Relaxed surfaces of NiTe2 (P-3m1)

Miller indices refer to the conventional cell with roughly a = 3.9 Å, c = 5.3 Å. A slab's termination, or an adsorbate's site, needn't be the most stable one. Unless it was free, the lattice is the bulk crystal's, which may come from another functional.

A (0001) slab (2 Ni and 4 Te atoms), relaxed in r2SCAN:
6
Lattice="3.8496 0 0 -1.9248 3.3339 0 0 0 22.1453" pbc="T T F"
Te 1.925 1.111 7.028
Ni 0 0 8.357
Te 0 2.223 9.645
Te 1.925 1.111 12.5
Ni 0 0 13.788
Te 0 2.223 15.118

A (0001) slab with O added as an adsorbate (6 Ni, 1 O and 12 Te atoms), relaxed in r2SCAN with the first 9 atoms held:
19
Lattice="0 6.6677 0 -5.7744 3.3339 0 0 0 22.1453" pbc="T T F"
Te -1.925 1.111 5.778
Te -3.85 4.445 5.778
Te 0 4.445 5.778
Ni 0 0 7.107
Ni -1.925 3.334 7.107
Ni -3.85 6.668 7.107
Te -3.85 2.223 8.395
Te 0 2.223 8.395
Te -1.925 5.556 8.395
Te -1.816 1.049 11.048
Te -3.756 4.492 11.458
Te -5.769 7.675 11.458
Ni -0.013 0.008 12.559
Ni -1.93 3.144 12.56
Ni -3.688 6.767 12.56
Te -3.878 2.239 13.865
Te -0.284 2.035 14.078
Te -1.904 5.896 14.078
O -1.528 0.882 15.205

A (0001) slab with O added as an adsorbate (6 Ni, 1 O and 12 Te atoms), relaxed in r2SCAN with the first 9 atoms held:
19
Lattice="0 6.6677 0 -5.7744 3.3339 0 0 0 22.1453" pbc="T T F"
Te -1.925 1.111 5.778
Te -3.85 4.445 5.778
Te 0 4.445 5.778
Ni 0 0 7.107
Ni -1.925 3.334 7.107
Ni -3.85 6.668 7.107
Te -3.85 2.223 8.395
Te 0 2.223 8.395
Te -1.925 5.556 8.395
Te -1.886 1.126 11.239
Te -3.873 4.459 11.239
Te -5.768 7.738 11.239
Ni -1.953 3.35 12.549
Ni -3.806 6.684 12.547
Ni -5.767 9.956 12.547
Te -5.765 5.551 13.839
Te -1.917 5.553 13.864
Te -3.842 8.885 13.864
O -5.754 5.545 15.658

A (0001) slab (6 Ni and 12 Te atoms), relaxed in r2SCAN with the first 9 atoms held:
18
Lattice="0 6.6677 0 -5.7744 3.3339 0 0 0 22.1453" pbc="T T F"
Te -1.925 1.111 5.778
Te -3.85 4.445 5.778
Te 0 4.445 5.778
Ni 0 0 7.107
Ni -1.925 3.334 7.107
Ni -3.85 6.668 7.107
Te -3.85 2.223 8.395
Te 0 2.223 8.395
Te -1.925 5.556 8.395
Te -1.895 1.094 11.286
Te -3.817 4.428 11.287
Te -5.743 7.76 11.287
Ni -5.745 3.317 12.572
Ni -1.895 3.318 12.575
Ni -3.821 6.65 12.575
Te -3.821 2.206 13.902
Te -5.747 5.537 13.904
Te -1.894 5.542 13.904
